Relaxed structures from a DFT study of an adatom of Sb on free-standing monolayer 1T-PtSe2

They can include metastable forms and reference structures, such as a clean host or a free molecule. Learned potentials proposed many of the starting structures, and made any amorphous part.

A slab (Pt25SbSe50, charge +2, net moment 1 μB), relaxed in HSE06:
76
Lattice="18.4601 0 0 -9.23 15.9869 0 0 0 19" pbc="T T F"
Se 7.386 4.264 7.142
Se 11.098 4.262 7.145
Se 9.24 7.481 7.145
Se 5.521 1.043 7.233
Se 9.227 1.044 7.18
Se 12.936 1.047 7.206
Se 3.664 4.26 7.233
Se 5.518 7.469 7.181
Se 12.947 7.475 7.188
Se 3.675 10.658 7.226
Se 7.375 10.679 7.206
Se 1.838 13.84 7.226
Se 5.541 13.857 7.239
Se 1.885 1.087 7.253
Se 16.626 1.064 7.267
Se 0.001 4.233 7.319
Se 14.825 4.237 7.258
Se -1.825 7.455 7.251
Se 1.824 7.452 7.253
Se -3.686 10.679 7.251
Se -0.008 10.653 7.253
Se 11.082 10.721 7.258
Se -1.864 13.84 7.253
Se -5.563 13.871 7.319
Se 9.234 13.866 7.266
Pt 9.24 3.202 8.449
Pt 7.393 6.401 8.449
Pt 0.004 0.002 8.544
Pt 7.394 0.004 8.52
Pt 14.754 0 8.546
Pt 5.571 3.216 8.485
Pt 12.913 3.199 8.489
Pt 3.701 6.401 8.52
Pt 11.078 6.396 8.454
Pt 14.763 6.392 8.52
Pt 1.842 9.59 8.546
Pt 5.534 9.59 8.505
Pt 9.227 9.583 8.489
Pt 12.917 9.589 8.52
Pt -0.003 12.787 8.546
Pt 3.685 12.785 8.532
Pt 7.377 12.777 8.547
Pt 1.843 15.984 8.504
Pt 3.731 0.045 8.601
Pt 1.905 3.208 8.6
Pt 16.572 3.193 8.619
Pt 0 6.391 8.584
Pt -1.849 9.59 8.554
Pt -3.695 12.791 8.584
Pt 11.052 12.755 8.619
Se 9.237 5.333 9.745
Se 7.415 2.163 9.783
Se 11.068 2.151 9.775
Se 5.581 5.34 9.783
Se 12.89 5.329 9.795
Se -3.719 8.511 9.821
Se 3.71 8.522 9.823
Se 7.397 8.509 9.775
Se 11.061 8.499 9.795
Se 1.848 11.725 9.842
Se 5.533 11.708 9.83
Se 0.005 14.938 9.823
Se 3.676 14.924 9.83
Se 0.074 2.112 9.929
Se 14.707 2.128 9.861
Se 3.776 2.18 9.868
Se -1.876 5.339 9.882
Se 1.879 5.35 9.881
Se -0.003 8.53 9.863
Se -5.544 11.693 9.882
Se -1.844 11.719 9.863
Se 9.197 11.673 9.861
Se -3.657 14.939 9.881
Se 7.381 14.919 9.858
Se -7.364 14.995 9.933
Sb 0.72 0.418 11.858

A slab (Pt25SbSe50, charge +1), relaxed in HSE06:
76
Lattice="18.4601 0 0 -9.23 15.9869 0 0 0 19" pbc="T T F"
Se 9.196 1.087 7.519
Se 12.863 1.085 7.496
Se 16.453 1.164 7.466
Se 11.037 4.312 7.517
Se 7.33 4.28 7.586
Se 14.796 4.258 7.582
Se -1.821 7.435 7.617
Se 1.841 7.432 7.638
Se 5.524 7.47 7.614
Se 9.215 7.533 7.614
Se 12.92 7.483 7.58
Se 0.005 10.636 7.613
Se 3.697 10.648 7.607
Se -1.865 13.833 7.629
Se 1.84 13.84 7.561
Se 5.566 13.846 7.62
Se 5.447 1.046 7.69
Se 0.033 4.197 7.716
Se 3.638 4.213 7.704
Se -3.682 10.671 7.655
Se 7.414 10.718 7.689
Se 11.062 10.78 7.744
Se -5.531 13.859 7.831
Se 9.314 13.965 7.944
Se 1.817 0.961 7.953
Pt 11.043 0.014 8.823
Pt 14.668 0.038 8.849
Pt 9.211 3.218 8.838
Pt 12.876 3.223 8.806
Pt 7.398 0.004 8.892
Pt 16.547 3.194 8.929
Pt 3.695 6.391 8.942
Pt 7.378 6.413 8.901
Pt 11.062 6.417 8.872
Pt 14.761 6.383 8.883
Pt -5.528 9.587 8.94
Pt -1.83 9.569 8.925
Pt 1.852 9.58 8.917
Pt 5.54 9.6 8.926
Pt 0.013 12.778 8.898
Pt 3.685 12.79 8.892
Pt 5.538 3.2 8.961
Pt 0.006 6.371 8.957
Pt 9.232 9.622 8.991
Pt -3.643 12.764 9.018
Pt 7.387 12.808 9.026
Pt 18.21 0.13 9.06
Pt 1.872 3.175 9.1
Pt -7.318 12.794 9.208
Pt -5.462 15.957 9.178
Se 11.056 2.153 10.111
Se 7.423 2.138 10.192
Se 14.659 2.151 10.157
Se -1.877 5.329 10.247
Se 5.564 5.344 10.234
Se 9.231 5.332 10.172
Se 12.892 5.321 10.157
Se -3.69 8.489 10.206
Se 0.011 8.514 10.228
Se 3.704 8.527 10.219
Se 7.379 8.52 10.239
Se 11.086 8.508 10.239
Se -1.778 11.684 10.249
Se 1.855 11.724 10.198
Se 5.501 11.722 10.236
Se 0.02 14.933 10.168
Se 3.624 14.939 10.167
Se 1.865 5.366 10.296
Se -3.525 14.898 10.336
Se 7.132 14.938 10.316
Se 3.764 2.165 10.391
Se -5.439 11.626 10.358
Se 9.199 11.714 10.391
Se 0.006 2.307 10.527
Se -6.642 14.569 10.876
Sb -8.837 15.801 11.534

A slab (Pt25SbSe50, charge +1, net moment 2 μB), relaxed in HSE06:
76
Lattice="18.4601 0 0 -9.23 15.9869 0 0 0 19" pbc="T T F"
Se 9.203 1.073 7.41
Se 12.89 1.074 7.381
Se 16.552 1.102 7.422
Se 11.034 4.288 7.383
Se 14.745 4.287 7.381
Se -1.831 7.461 7.442
Se 12.902 7.48 7.41
Se 1.854 13.842 7.442
Se 0.037 4.231 7.512
Se 7.333 4.263 7.46
Se 1.851 7.452 7.485
Se 5.523 7.47 7.481
Se 9.205 7.505 7.46
Se -3.687 10.679 7.494
Se 0.01 10.652 7.47
Se 3.702 10.659 7.485
Se -1.861 13.841 7.494
Se 5.585 13.84 7.512
Se 5.453 1.044 7.559
Se 3.651 4.224 7.552
Se 7.398 10.713 7.552
Se 11.052 10.743 7.559
Se -5.541 13.857 7.662
Se 1.823 0.976 7.755
Se 9.296 13.921 7.755
Pt 11.063 0.011 8.709
Pt 14.728 0.034 8.732
Pt 9.213 3.207 8.719
Pt 12.886 3.219 8.672
Pt 16.565 3.216 8.732
Pt 11.059 6.405 8.719
Pt 14.753 6.401 8.709
Pt 7.395 0.001 8.771
Pt 5.529 3.196 8.827
Pt -0.001 6.39 8.776
Pt 3.689 6.394 8.799
Pt 7.374 6.401 8.766
Pt -5.533 9.582 8.771
Pt -1.835 9.582 8.767
Pt 1.851 9.589 8.779
Pt 5.538 9.595 8.799
Pt 9.227 9.601 8.827
Pt 0.015 12.786 8.767
Pt 3.696 12.793 8.776
Pt 1.85 3.19 8.908
Pt -3.655 12.768 8.863
Pt 7.393 12.79 8.908
Pt 18.333 0.074 8.989
Pt -7.334 12.758 9.012
Pt -5.486 15.96 9.012
Se 11.067 2.151 9.997
Se 14.698 2.172 10.012
Se -1.887 5.336 10.039
Se 9.233 5.328 10.036
Se 12.901 5.327 9.997
Se -3.693 8.498 10.043
Se 0.025 14.936 10.043
Se 3.666 14.953 10.039
Se 7.413 2.136 10.073
Se 5.551 5.339 10.098
Se 1.84 5.365 10.125
Se 0 8.518 10.071
Se 3.694 8.525 10.087
Se 7.382 8.511 10.098
Se 11.087 8.499 10.073
Se -1.791 11.692 10.102
Se 1.854 11.729 10.072
Se 5.504 11.711 10.125
Se 3.725 2.162 10.231
Se -0.084 2.272 10.222
Se -5.457 11.62 10.184
Se 9.22 11.681 10.231
Se -3.561 14.903 10.184
Se 7.22 14.924 10.222
Se -6.746 14.553 10.687
Sb -8.798 15.738 11.619

A slab (Pt25SbSe50, net moment 1 μB), relaxed in HSE06:
76
Lattice="18.4601 0 0 -9.23 15.9869 0 0 0 19" pbc="T T F"
Se 9.214 1.087 7.443
Se 12.889 1.078 7.411
Se 16.548 1.104 7.446
Se 11.028 4.291 7.435
Se 14.741 4.286 7.411
Se 12.896 7.464 7.442
Se 7.329 4.264 7.539
Se -1.818 7.446 7.472
Se 1.874 7.437 7.535
Se 9.202 7.508 7.539
Se 0.033 10.639 7.496
Se 3.726 10.646 7.535
Se -3.674 10.665 7.524
Se -1.842 13.837 7.525
Se 1.873 13.839 7.472
Se 5.459 1.049 7.626
Se 0.053 4.22 7.576
Se 3.659 4.205 7.64
Se 5.537 7.461 7.559
Se 7.418 10.716 7.639
Se 11.052 10.735 7.625
Se 5.602 13.832 7.576
Se -5.514 13.842 7.731
Se 1.818 0.933 7.925
Se 9.331 13.947 7.924
Pt 11.068 0.008 8.739
Pt 12.89 3.216 8.71
Pt 14.758 6.398 8.739
Pt 14.711 0.025 8.782
Pt 9.219 3.204 8.776
Pt 16.564 3.234 8.782
Pt 0.009 6.384 8.822
Pt 7.38 6.397 8.849
Pt 11.065 6.401 8.775
Pt -5.518 9.568 8.807
Pt -1.817 9.57 8.793
Pt 1.867 9.58 8.821
Pt 0.034 12.776 8.793
Pt 3.706 12.787 8.821
Pt -1.814 15.982 8.808
Pt 5.533 3.185 8.913
Pt 3.698 6.384 8.871
Pt 5.55 9.593 8.871
Pt 9.239 9.603 8.912
Pt -3.622 12.749 8.904
Pt 1.843 3.178 9.002
Pt 7.399 12.803 9.001
Pt 18.283 0.103 9.139
Pt -7.287 12.737 9.104
Pt -5.444 15.929 9.105
Se 11.076 2.138 10.036
Se 14.7 2.171 10.038
Se 12.917 5.326 10.036
Se 7.431 2.115 10.133
Se 9.246 5.32 10.106
Se -1.887 5.359 10.085
Se -3.671 8.493 10.075
Se 0.011 8.517 10.108
Se 3.697 8.524 10.148
Se 11.115 8.495 10.132
Se -1.757 11.672 10.133
Se 1.86 11.72 10.108
Se 0.039 14.92 10.076
Se 3.646 14.941 10.085
Se 5.555 5.333 10.181
Se 1.838 5.371 10.19
Se 7.389 8.511 10.18
Se -5.395 11.581 10.241
Se 5.498 11.71 10.19
Se -3.496 14.869 10.242
Se 3.729 2.141 10.32
Se -0.134 2.316 10.283
Se 9.24 11.687 10.319
Se 7.157 14.946 10.283
Se -6.567 14.449 10.781
Sb -8.651 15.648 11.589

A slab (Pt25SbSe50, net moment 1 μB), relaxed in HSE06:
76
Lattice="18.4601 0 0 -9.23 15.9869 0 0 0 19" pbc="T T F"
Se 7.381 4.23 7.437
Se 3.719 4.255 7.43
Se 11.045 4.253 7.428
Se 5.545 7.453 7.424
Se 9.217 7.451 7.42
Se 1.865 1.048 7.547
Se 5.524 1.019 7.538
Se 9.239 1.018 7.54
Se 12.898 1.048 7.545
Se -0.018 4.269 7.491
Se 14.782 4.27 7.491
Se -1.847 7.5 7.479
Se 1.847 7.495 7.464
Se 12.919 7.494 7.461
Se -3.701 10.693 7.541
Se 0.007 10.694 7.542
Se 3.704 10.726 7.603
Se 7.382 10.733 7.609
Se 11.063 10.724 7.599
Se -5.613 13.847 7.649
Se -1.847 13.855 7.572
Se 16.614 1.06 7.71
Se 1.918 13.848 7.652
Se 5.688 13.866 7.984
Se 9.083 13.862 7.974
Pt 3.697 6.391 8.735
Pt 7.382 6.372 8.73
Pt 11.067 6.391 8.731
Pt 1.867 3.225 8.766
Pt 5.54 3.19 8.771
Pt 9.223 3.189 8.77
Pt 12.896 3.229 8.766
Pt -3.698 6.424 8.769
Pt 0.003 6.423 8.77
Pt 5.524 9.548 8.825
Pt 9.242 9.546 8.82
Pt -5.539 9.599 8.827
Pt -1.847 9.611 8.818
Pt 1.845 9.6 8.83
Pt 3.669 0.004 8.9
Pt 11.094 0.005 8.903
Pt -1.848 3.263 8.868
Pt -3.702 12.797 8.88
Pt 0.007 12.797 8.881
Pt -1.849 15.981 8.863
Pt 3.711 12.781 9.034
Pt 11.056 12.779 9.031
Pt -0.008 0.09 9.068
Pt 14.774 0.094 9.076
Pt 7.385 12.592 9.302
Se 5.538 5.328 10.042
Se 9.227 5.329 10.039
Se 3.693 2.184 10.113
Se 7.382 2.157 10.108
Se 11.071 2.186 10.111
Se -1.848 5.415 10.101
Se 1.86 5.354 10.054
Se 12.904 5.359 10.053
Se -3.692 8.523 10.1
Se -0.003 8.523 10.101
Se 3.681 8.47 10.091
Se 7.384 8.453 10.079
Se 11.084 8.469 10.087
Se 0.055 2.313 10.208
Se 14.705 2.321 10.206
Se -5.498 11.684 10.206
Se -1.848 11.722 10.154
Se 1.804 11.686 10.207
Se -3.695 14.932 10.189
Se -0.006 14.931 10.191
Se 5.431 11.496 10.343
Se 9.34 11.491 10.341
Se -7.368 14.958 10.312
Se 3.67 14.962 10.313
Sb 16.6 0.007 11.025
Se 7.407 13.607 11.58

A slab (Pt25SbSe50, charge -1), relaxed in r2SCAN+rVV10:
76
Lattice="18.4222 0 0 -9.2111 15.9541 0 0 0 19" pbc="T T F"
Se 3.718 4.245 7.401
Se 7.369 4.214 7.412
Se 11.02 4.246 7.402
Se 5.537 7.425 7.387
Se 9.201 7.426 7.388
Se 1.844 7.472 7.437
Se 12.893 7.472 7.438
Se 1.89 1.042 7.514
Se 5.52 1.015 7.514
Se 9.219 1.015 7.515
Se 12.848 1.042 7.515
Se -0.015 4.247 7.483
Se 14.753 4.247 7.484
Se -1.843 7.473 7.453
Se -3.692 10.665 7.512
Se 0.007 10.665 7.512
Se -1.842 13.824 7.546
Se 3.696 10.704 7.582
Se 7.369 10.708 7.584
Se 11.041 10.704 7.583
Se -5.599 13.818 7.638
Se 1.914 13.818 7.638
Se 16.58 1.026 7.761
Se 5.676 13.836 8.011
Se 9.061 13.836 8.011
Pt 3.692 6.375 8.73
Pt 7.369 6.353 8.721
Pt 11.046 6.375 8.731
Pt 1.87 3.221 8.776
Pt 5.532 3.181 8.767
Pt 9.206 3.181 8.768
Pt 12.868 3.221 8.778
Pt -3.689 6.403 8.771
Pt 0.004 6.403 8.771
Pt 5.512 9.522 8.816
Pt 9.226 9.522 8.817
Pt -5.525 9.575 8.825
Pt -1.843 9.583 8.812
Pt 1.84 9.575 8.824
Pt -1.842 3.248 8.892
Pt -3.689 12.763 8.879
Pt 0.004 12.763 8.879
Pt -1.842 15.946 8.858
Pt -5.527 15.952 8.912
Pt 1.842 15.952 8.912
Pt 0.025 0.087 9.121
Pt 14.713 0.087 9.12
Pt 3.697 12.751 9.051
Pt 11.041 12.751 9.051
Pt 7.368 12.533 9.322
Se 7.369 2.146 10.128
Se 3.696 2.178 10.133
Se 11.042 2.178 10.134
Se 5.528 5.317 10.056
Se 9.209 5.317 10.057
Se -1.842 5.406 10.128
Se 1.862 5.353 10.08
Se 12.876 5.353 10.081
Se 3.672 8.448 10.108
Se 7.368 8.431 10.089
Se 11.065 8.448 10.109
Se -3.682 8.501 10.119
Se -0.003 8.501 10.118
Se 0.082 2.323 10.238
Se 14.656 2.323 10.239
Se -5.472 11.65 10.231
Se 1.787 11.649 10.23
Se -1.842 11.685 10.172
Se -3.668 14.886 10.22
Se -0.017 14.886 10.22
Se 5.399 11.447 10.377
Se 9.338 11.448 10.378
Se -7.312 14.926 10.352
Se 3.628 14.925 10.352
Sb 7.369 15.902 10.977
Se 7.367 13.514 11.613

A slab (Pt25SbSe50, charge -1), relaxed in HSE06:
76
Lattice="18.4601 0 0 -9.23 15.9869 0 0 0 19" pbc="T T F"
Se 7.384 4.23 7.426
Se 3.726 4.261 7.419
Se 11.043 4.261 7.418
Se 5.547 7.447 7.408
Se 9.222 7.447 7.408
Se 5.534 1.022 7.528
Se 9.235 1.022 7.527
Se 1.908 1.055 7.521
Se 12.861 1.055 7.519
Se -0.015 4.259 7.5
Se 14.785 4.259 7.499
Se -1.845 7.491 7.469
Se 1.848 7.491 7.456
Se 12.921 7.491 7.456
Se -3.699 10.689 7.529
Se 0.008 10.689 7.529
Se 3.704 10.727 7.601
Se 7.385 10.727 7.6
Se 11.065 10.728 7.601
Se -1.845 13.855 7.563
Se -5.607 13.847 7.654
Se 1.916 13.847 7.653
Se 16.615 1.03 7.77
Se 5.686 13.865 8.019
Se 9.084 13.865 8.02
Pt 3.7 6.393 8.727
Pt 7.385 6.372 8.717
Pt 11.069 6.393 8.727
Pt 1.876 3.232 8.77
Pt 5.545 3.192 8.76
Pt 9.224 3.192 8.759
Pt 12.893 3.232 8.768
Pt -3.695 6.418 8.765
Pt 0.004 6.418 8.766
Pt 5.524 9.547 8.815
Pt 9.245 9.547 8.814
Pt -5.536 9.598 8.821
Pt -1.846 9.605 8.807
Pt 1.845 9.598 8.821
Pt 3.697 0.002 8.901
Pt 11.072 0.002 8.9
Pt -1.845 3.253 8.884
Pt -3.695 12.792 8.874
Pt 0.005 12.792 8.874
Pt -1.845 15.982 8.851
Pt 3.704 12.781 9.043
Pt 11.065 12.781 9.044
Pt 0.033 0.093 9.1
Pt 14.737 0.093 9.099
Pt 7.385 12.568 9.314
Se 5.54 5.332 10.03
Se 9.229 5.332 10.029
Se 3.705 2.185 10.102
Se 7.385 2.154 10.097
Se 11.064 2.185 10.1
Se -1.846 5.416 10.099
Se 1.864 5.367 10.055
Se 12.905 5.367 10.054
Se -3.688 8.521 10.092
Se -0.003 8.522 10.092
Se 3.68 8.472 10.085
Se 7.385 8.453 10.067
Se 11.089 8.472 10.085
Se -1.845 11.712 10.145
Se 0.082 2.323 10.206
Se 14.687 2.323 10.205
Se -5.483 11.677 10.204
Se 1.792 11.677 10.204
Se -3.673 14.919 10.193
Se -0.017 14.919 10.192
Se 5.419 11.484 10.349
Se 9.351 11.483 10.348
Se -7.324 14.961 10.317
Se 3.634 14.962 10.315
Sb 7.384 15.938 10.94
Se 7.384 13.555 11.592

A slab (Pt25SbSe50, charge -2, net moment 1 μB), relaxed in r2SCAN+rVV10:
76
Lattice="18.4222 0 0 -9.2111 15.9541 0 0 0 19" pbc="T T F"
Se 9.183 1.09 7.422
Se 12.822 1.095 7.353
Se 16.539 1.087 7.429
Se 10.988 4.293 7.41
Se 14.672 4.304 7.352
Se -1.826 7.432 7.445
Se 12.859 7.456 7.423
Se 1.861 13.82 7.444
Se 7.301 4.255 7.532
Se 1.868 7.425 7.531
Se 9.177 7.505 7.533
Se -3.677 10.631 7.493
Se 0.039 10.613 7.464
Se 3.714 10.623 7.53
Se -1.835 13.823 7.493
Se 5.451 1.071 7.618
Se 0.055 4.202 7.565
Se 3.637 4.196 7.648
Se 5.521 7.449 7.578
Se 7.395 10.705 7.648
Se 11.01 10.697 7.617
Se 5.599 13.806 7.565
Se -5.5 13.812 7.696
Se 1.805 0.932 7.936
Se 9.307 13.926 7.935
Pt 11.04 0.012 8.734
Pt 12.852 3.217 8.698
Pt 14.721 6.388 8.735
Pt 14.68 0.028 8.766
Pt 9.19 3.207 8.784
Pt 16.527 3.226 8.765
Pt 0 6.37 8.827
Pt 11.029 6.392 8.785
Pt -1.819 9.55 8.787
Pt -5.51 9.553 8.816
Pt 1.856 9.564 8.833
Pt 0.031 12.755 8.787
Pt 3.694 12.769 8.827
Pt -1.817 15.949 8.815
Pt 5.509 3.19 8.939
Pt 3.68 6.378 8.902
Pt 7.358 6.388 8.879
Pt 5.528 9.578 8.901
Pt 9.204 9.589 8.939
Pt -3.621 12.727 8.898
Pt 1.825 3.168 9.036
Pt 7.38 12.791 9.035
Pt -7.268 12.728 9.114
Pt -5.445 15.883 9.114
Pt 18.218 0.118 9.174
Se 14.66 2.173 10.034
Se 11.049 2.136 10.053
Se -1.896 5.34 10.097
Se 9.219 5.313 10.146
Se 12.886 5.318 10.053
Se -3.658 8.472 10.104
Se -0.001 8.503 10.137
Se -1.756 11.65 10.142
Se 1.847 11.703 10.136
Se 0.046 14.887 10.103
Se 3.637 14.926 10.097
Se 7.409 2.111 10.163
Se 5.518 5.322 10.243
Se 1.819 5.363 10.235
Se 3.663 8.523 10.21
Se 7.361 8.516 10.243
Se 11.087 8.483 10.164
Se 5.476 11.698 10.233
Se -0.154 2.32 10.338
Se -5.38 11.563 10.264
Se -3.492 14.833 10.264
Se 7.124 14.93 10.335
Se 3.71 2.134 10.367
Se 9.217 11.674 10.367
Se -6.599 14.446 10.83
Sb -8.643 15.639 11.648

A slab (Pt25SbSe50, charge -2, net moment 1 μB), relaxed in r2SCAN+rVV10:
76
Lattice="18.4222 0 0 -9.2111 15.9541 0 0 0 19" pbc="T T F"
Se 3.71 4.249 7.387
Se 7.372 4.219 7.383
Se 11.024 4.248 7.383
Se 5.53 7.438 7.374
Se 9.207 7.441 7.367
Se -1.844 7.484 7.431
Se 1.849 7.471 7.427
Se 12.893 7.472 7.422
Se 1.883 1.036 7.521
Se 5.52 1.009 7.505
Se 9.222 1.013 7.508
Se 12.849 1.038 7.511
Se -0.009 4.244 7.469
Se 14.73 4.259 7.45
Se -3.694 10.667 7.515
Se 0.004 10.665 7.508
Se 3.702 10.705 7.587
Se 7.367 10.718 7.599
Se 11.03 10.701 7.566
Se -5.608 13.813 7.638
Se -1.84 13.822 7.55
Se 1.912 13.816 7.639
Se 16.581 1.018 7.758
Se 5.683 13.838 8.021
Se 9.056 13.836 8.033
Pt 5.541 3.179 8.749
Pt 3.693 6.376 8.718
Pt 7.374 6.354 8.7
Pt 11.045 6.378 8.712
Pt 1.868 3.226 8.77
Pt 9.202 3.182 8.751
Pt 12.867 3.224 8.761
Pt -3.684 6.4 8.751
Pt 0.007 6.4 8.756
Pt 5.511 9.521 8.822
Pt 9.226 9.522 8.816
Pt -5.528 9.579 8.819
Pt -1.844 9.582 8.806
Pt 1.844 9.572 8.821
Pt -1.84 3.245 8.878
Pt -3.686 12.764 8.883
Pt 0.005 12.759 8.88
Pt -5.523 15.946 8.909
Pt -1.841 15.947 8.855
Pt 1.843 15.95 8.909
Pt 0.02 0.093 9.129
Pt 14.717 0.088 9.128
Pt 11.05 12.74 9.057
Pt 3.705 12.75 9.06
Pt 7.365 12.529 9.344
Se 5.535 5.313 10.034
Se 9.21 5.317 10.037
Se 7.37 2.147 10.121
Se 3.705 2.179 10.119
Se 11.046 2.18 10.122
Se -1.841 5.406 10.106
Se 1.873 5.356 10.077
Se 12.879 5.357 10.061
Se 3.671 8.437 10.111
Se 7.374 8.419 10.084
Se 11.067 8.446 10.097
Se -3.674 8.486 10.112
Se -0.002 8.499 10.108
Se 0.101 2.325 10.245
Se 14.654 2.332 10.226
Se -5.466 11.646 10.239
Se 1.786 11.644 10.23
Se -1.828 11.671 10.182
Se -3.668 14.89 10.222
Se -0.012 14.883 10.219
Se 5.397 11.433 10.397
Se 9.353 11.439 10.387
Se -7.305 14.928 10.355
Se 3.626 14.927 10.355
Sb 7.371 15.91 10.986
Se 7.364 13.518 11.633

A slab (Pt25SbSe50, charge +2, net moment 1 μB), relaxed in HSE06:
76
Lattice="18.4601 0 0 -9.23 15.9869 0 0 0 19" pbc="T T F"
Se 16.484 1.144 7.448
Se 11.052 4.281 7.424
Se 9.209 1.053 7.473
Se 12.926 1.052 7.484
Se 7.343 4.254 7.472
Se 14.786 4.27 7.485
Se -1.826 7.462 7.519
Se 1.839 7.454 7.529
Se 5.522 7.473 7.49
Se 9.22 7.506 7.472
Se 12.925 7.491 7.472
Se 0.006 10.657 7.543
Se 3.696 10.671 7.529
Se 1.857 13.843 7.519
Se 5.448 1.02 7.606
Se 0.017 4.224 7.576
Se 3.653 4.223 7.564
Se -3.679 10.686 7.568
Se 7.402 10.716 7.563
Se 11.073 10.765 7.606
Se -1.861 13.836 7.568
Se 5.581 13.864 7.574
Se 1.833 0.98 7.739
Se -5.545 13.863 7.721
Se 9.299 13.915 7.738
Pt 12.888 3.22 8.74
Pt 7.392 0 8.835
Pt 11.069 0.011 8.785
Pt 14.727 0.05 8.833
Pt 5.538 3.197 8.842
Pt 9.216 3.206 8.753
Pt 16.553 3.211 8.835
Pt 0.004 6.387 8.843
Pt 3.698 6.394 8.817
Pt 7.381 6.4 8.77
Pt 11.065 6.408 8.753
Pt 14.758 6.4 8.784
Pt -5.532 9.591 8.834
Pt -1.833 9.584 8.843
Pt 1.856 9.589 8.832
Pt 5.544 9.593 8.817
Pt 9.233 9.598 8.842
Pt 0.016 12.786 8.844
Pt 3.702 12.794 8.842
Pt 18.324 0.08 8.916
Pt 1.877 3.184 8.926
Pt -3.661 12.775 8.932
Pt 7.412 12.775 8.924
Pt -7.349 12.778 9.057
Pt -5.506 15.967 9.057
Se 7.411 2.153 10.11
Se 11.062 2.165 10.058
Se 14.683 2.183 10.117
Se -1.876 5.341 10.135
Se 5.565 5.341 10.107
Se 9.23 5.333 10.055
Se 12.889 5.33 10.057
Se -3.699 8.499 10.113
Se 0.013 8.515 10.137
Se 3.714 8.517 10.113
Se 7.39 8.503 10.106
Se 11.074 8.498 10.109
Se 1.865 11.722 10.137
Se 0.023 14.945 10.114
Se 3.669 14.945 10.134
Se 1.866 5.351 10.159
Se -5.48 11.641 10.247
Se -1.796 11.698 10.176
Se 5.531 11.7 10.159
Se -3.588 14.917 10.248
Se 3.739 2.179 10.257
Se -0.013 2.267 10.302
Se 9.214 11.665 10.256
Se 7.259 14.87 10.301
Se -6.845 14.614 10.742
Sb -8.994 15.855 11.576

A slab (Pt25SbSe50, charge +1), relaxed in HSE06:
76
Lattice="18.4601 0 0 -9.23 15.9869 0 0 0 19" pbc="T T F"
Se 16.456 1.157 7.479
Se 11.04 4.284 7.524
Se 9.219 1.063 7.556
Se 12.918 1.055 7.553
Se 7.338 4.251 7.605
Se 14.774 4.273 7.552
Se -1.814 7.445 7.596
Se 1.864 7.437 7.626
Se 5.539 7.46 7.618
Se 9.217 7.507 7.604
Se 12.918 7.472 7.555
Se 0.029 10.641 7.617
Se -3.665 10.668 7.648
Se 3.722 10.655 7.626
Se -1.841 13.827 7.649
Se 1.876 13.835 7.596
Se 5.455 1.021 7.721
Se 0.036 4.212 7.674
Se 3.664 4.201 7.698
Se 7.424 10.713 7.698
Se 11.073 10.752 7.721
Se 5.601 13.851 7.674
Se -5.513 13.841 7.835
Se 1.832 0.936 7.942
Se 9.335 13.932 7.942
Pt 12.889 3.216 8.818
Pt 11.076 0.004 8.862
Pt 14.713 0.041 8.91
Pt 9.222 3.199 8.861
Pt 16.55 3.226 8.908
Pt 0.016 6.377 8.93
Pt 3.706 6.38 8.937
Pt 7.387 6.393 8.906
Pt 11.07 6.401 8.861
Pt 14.764 6.393 8.862
Pt -5.514 9.573 8.921
Pt -1.813 9.568 8.918
Pt 1.872 9.577 8.92
Pt 5.558 9.587 8.937
Pt 0.037 12.773 8.918
Pt 3.716 12.785 8.93
Pt -1.818 15.976 8.922
Pt 18.246 0.124 9.05
Pt 5.542 3.181 8.979
Pt 9.246 9.597 8.979
Pt -3.626 12.751 9.025
Pt 1.869 3.169 9.059
Pt 7.42 12.784 9.059
Pt -7.298 12.754 9.196
Pt -5.464 15.931 9.196
Se 11.074 2.149 10.143
Se 12.906 5.323 10.143
Se 7.428 2.126 10.221
Se 14.687 2.179 10.173
Se 5.567 5.331 10.24
Se 9.244 5.321 10.178
Se -1.872 5.354 10.219
Se -3.675 8.489 10.194
Se 0.025 8.507 10.218
Se 3.717 8.512 10.222
Se 7.397 8.5 10.24
Se 11.104 8.491 10.221
Se 1.876 11.712 10.219
Se 0.041 14.925 10.195
Se 3.658 14.931 10.22
Se 1.863 5.351 10.267
Se -1.759 11.674 10.257
Se 5.527 11.698 10.267
Se 3.738 2.154 10.391
Se -0.059 2.306 10.4
Se -5.418 11.598 10.354
Se 9.234 11.672 10.391
Se -3.523 14.88 10.355
Se 7.206 14.884 10.401
Se -6.651 14.498 10.883
Sb -8.841 15.764 11.521
